Relaxed structures: Sr2AlTaO6

In Sr2AlTaO6, a fraction x of the Sr atoms was replaced by Pb. Every composition used one cell of 10 atoms with 2 of these sites, and the atoms and the lattice relaxed.

Sr2AlTaO6 (Fm-3m), relaxed in vdW-DF2 (VASP):
{"group": "Fm-3m", "cell": {"a": 7.958}, "sites": [["Al", "4a", 0, 0, 0], ["O", "24e", 0, 0, 0.2455], ["Sr", "8c", 0.25, 0.25, 0.25], ["Ta", "4b", 0, 0, 0.5]]}

SrPbAlTaO6 (F-43m), relaxed in WC (GPAW):
{"group": "F-43m", "cell": {"a": 7.812}, "sites": [["Al", "4a", 0, 0, 0], ["O", "24f", 0, 0, 0.2458], ["Pb", "4d", 0.25, 0.25, 0.75], ["Sr", "4c", 0.25, 0.25, 0.25], ["Ta", "4b", 0, 0, 0.5]]}

SrPbAlTaO6 (F-43m), relaxed in vdW-DF2 (VASP):
{"group": "F-43m", "cell": {"a": 8.001}, "sites": [["Al", "4a", 0, 0, 0], ["O", "24f", 0, 0, 0.2458], ["Pb", "4d", 0.25, 0.25, 0.75], ["Sr", "4c", 0.25, 0.25, 0.25], ["Ta", "4b", 0, 0, 0.5]]}

Pb2AlTaO6 (Fm-3m), relaxed in vdW-DF2 (VASP):
{"group": "Fm-3m", "cell": {"a": 8.042}, "sites": [["Al", "4a", 0, 0, 0], ["O", "24e", 0, 0, 0.2461], ["Pb", "8c", 0.25, 0.25, 0.25], ["Ta", "4b", 0, 0, 0.5]]}
